Relaxed crystal structures

CuCd2 (Fddd), relaxed in r2SCAN:
{"group": "Fddd", "origin": 2, "cell": {"a": 5.344, "b": 8.805, "c": 18.306}, "sites": [["Cu", "16g", 0.125, 0.125, 0.2521], ["Cd", "16f", 0.125, 0.2939, 0.125], ["Cd", "16g", 0.125, 0.125, 0.5426]]}

WSn2 (Fddd), relaxed in r2SCAN:
{"group": "Fddd", "origin": 2, "cell": {"a": 5.527, "b": 9.574, "c": 18.942}, "sites": [["W", "16g", 0.125, 0.125, 0.2516], ["Sn", "16f", 0.125, 0.2909, 0.125], ["Sn", "16g", 0.125, 0.125, 0.5488]]}
